Relaxed structures from a DFT study of As on Si's site next to O on C's site in SiC (P63mc); 4H polytype, on the hexagonal site of C and the quasi-cubic site of Si

They can include metastable forms, forms that only their symmetry keeps from distorting, and reference structures, such as a clean host or a free molecule. Many lattices were held, and may come from another functional. Learned potentials proposed many of the starting structures, and made any amorphous part.

A supercell with the defect (1 As, 79 C, 1 O and 79 Si atoms, charge +2, net moment 1 μB), relaxed in HSE06:
160
Lattice="-6.1558 10.6622 0 7.6948 -2.6655 -10.0772 -12.3116 -5.3311 0" pbc="T T T"
Si -6.15 -5.317 -10.076
Si -0.019 -5.336 -10.065
Si -1.541 -2.675 -10.075
Si 1.531 -2.601 -10.059
Si 4.634 -2.593 -10.059
Si -6.171 -0.032 -10.074
Si -3.079 -0.038 -10.073
Si 0.01 -0.013 -10.075
Si 3.078 0.018 -10.075
Si -10.762 2.669 -10.076
Si 4.608 2.661 -10.076
Si 0.023 5.333 -10.064
As -3.075 5.526 -9.996
C -6.153 -5.324 -8.184
C -3.075 -5.331 -8.187
C -7.697 -2.662 -8.185
C -4.616 -2.668 -8.184
C -1.539 -2.667 -8.185
C 1.536 -2.647 -8.178
C 4.621 -2.647 -8.179
C -9.233 0.003 -8.189
C -6.151 -0.004 -8.186
C -3.079 -0.007 -8.185
C -0.005 0.006 -8.189
C 3.076 0.01 -8.185
C -10.768 2.668 -8.189
C -7.685 2.668 -8.194
C -4.586 2.678 -8.229
C -1.571 2.682 -8.229
C 1.53 2.673 -8.193
C -6.152 5.335 -8.187
C -0.002 5.338 -8.187
C -3.077 5.377 -8.1
Si -4.616 -6.218 -7.56
Si -6.157 -3.55 -7.555
Si -3.08 -3.556 -7.555
Si -0.003 -3.546 -7.55
Si -7.697 -0.888 -7.555
Si -1.539 -0.892 -7.554
Si 4.619 -0.868 -7.551
Si -9.231 1.777 -7.56
Si -6.155 1.772 -7.569
Si -3.079 1.763 -7.558
Si -0.003 1.781 -7.567
Si 3.075 1.785 -7.556
Si -7.698 4.441 -7.558
Si 1.544 4.447 -7.555
Si 0.005 7.119 -7.552
Si -4.618 -0.901 -7.55
Si 1.536 -0.868 -7.546
Si -4.637 4.442 -7.545
Si -1.519 4.445 -7.544
Si -3.077 7.177 -7.513
C -7.699 -6.217 -5.657
C -9.238 -3.551 -5.662
C -6.157 -3.557 -5.652
C -3.078 -3.559 -5.653
C -10.775 -0.886 -5.664
C -7.694 -0.888 -5.661
C -1.54 -0.889 -5.661
C 1.535 -0.881 -5.656
C -12.314 1.777 -5.661
C -9.23 1.775 -5.666
C -6.145 1.777 -5.677
C -3.08 1.776 -5.67
C -0.011 1.784 -5.674
C -10.773 4.438 -5.663
C -7.691 4.439 -5.665
C -4.617 4.441 -5.664
C -1.543 4.442 -5.664
C -6.155 7.109 -5.658
C -4.615 -0.902 -5.645
C -3.081 7.121 -5.641
Si -6.158 -5.338 -5.053
Si -9.23 5.322 -5.056
Si -9.236 -5.325 -5.037
Si -7.699 -2.663 -5.044
Si -4.616 -2.682 -5.03
Si -1.537 -2.663 -5.042
Si -12.31 0.001 -5.038
Si -9.233 0 -5.041
Si -6.154 -0.001 -5.046
Si -3.076 -0.001 -5.041
Si -0.003 0.006 -5.04
Si -13.846 2.67 -5.031
Si -10.77 2.66 -5.045
Si -7.689 2.66 -5.049
Si -4.614 2.664 -5.039
Si -1.542 2.666 -5.038
Si 1.535 2.67 -5.043
Si -6.157 5.333 -5.039
Si -3.079 5.335 -5.035
Si -4.623 8.007 -5.028
C -10.775 -2.669 -3.153
C -12.315 -0.006 -3.151
C -6.15 -0.004 -3.153
C -10.771 2.651 -3.152
C -7.686 2.654 -3.158
C -4.617 2.664 -3.152
C -1.542 2.665 -3.152
C -3.083 5.328 -3.151
C -9.231 -5.333 -3.147
C -7.694 -2.669 -3.148
C -4.615 -2.707 -3.079
C -9.232 -0.007 -3.15
C -3.079 0 -3.149
C 0 0.002 -3.149
C -13.854 2.656 -3.147
C -12.317 5.308 -3.147
C -9.226 5.308 -3.149
C -6.158 5.329 -3.15
C -7.694 7.996 -3.147
C -4.619 7.998 -3.143
Si -10.771 6.143 -2.601
Si -10.77 -4.442 -2.522
Si -7.695 -4.445 -2.535
Si -12.312 -1.78 -2.521
Si -9.238 -1.781 -2.525
Si -6.165 -1.773 -2.539
Si -3.064 -1.769 -2.538
Si -13.854 0.879 -2.52
Si -10.773 0.874 -2.522
Si -7.694 0.881 -2.526
Si -4.615 0.893 -2.523
Si -1.534 0.894 -2.522
Si -12.315 3.52 -2.528
Si -9.225 3.52 -2.533
Si -15.388 3.551 -2.519
Si -6.154 3.551 -2.524
Si -3.078 3.554 -2.52
Si -7.691 6.22 -2.535
Si -4.618 6.22 -2.521
Si -6.151 8.89 -2.521
O -10.773 5.787 -0.794
C -10.754 -4.444 -0.625
C -12.306 -1.779 -0.624
C -9.228 -1.785 -0.625
C -6.204 -1.714 -0.628
C -13.858 0.873 -0.624
C -10.773 0.87 -0.624
C -7.701 0.889 -0.627
C -4.615 0.904 -0.621
C -1.52 0.906 -0.624
C -12.319 3.506 -0.628
C -9.228 3.511 -0.632
C -15.383 3.55 -0.622
C -6.162 3.558 -0.626
C -3.077 3.556 -0.623
C -13.796 6.221 -0.636
C -7.746 6.227 -0.636
C -4.631 6.222 -0.624
C -6.156 8.887 -0.624
C -9.179 8.954 -0.627
Si -10.773 -2.669 0
Si -12.316 -0.01 0.001
Si -12.357 5.231 -0.013
Si -9.19 5.236 -0.014
Si -15.381 5.322 -0.002
Si -6.165 5.329 -0.002
Si -4.616 7.996 0
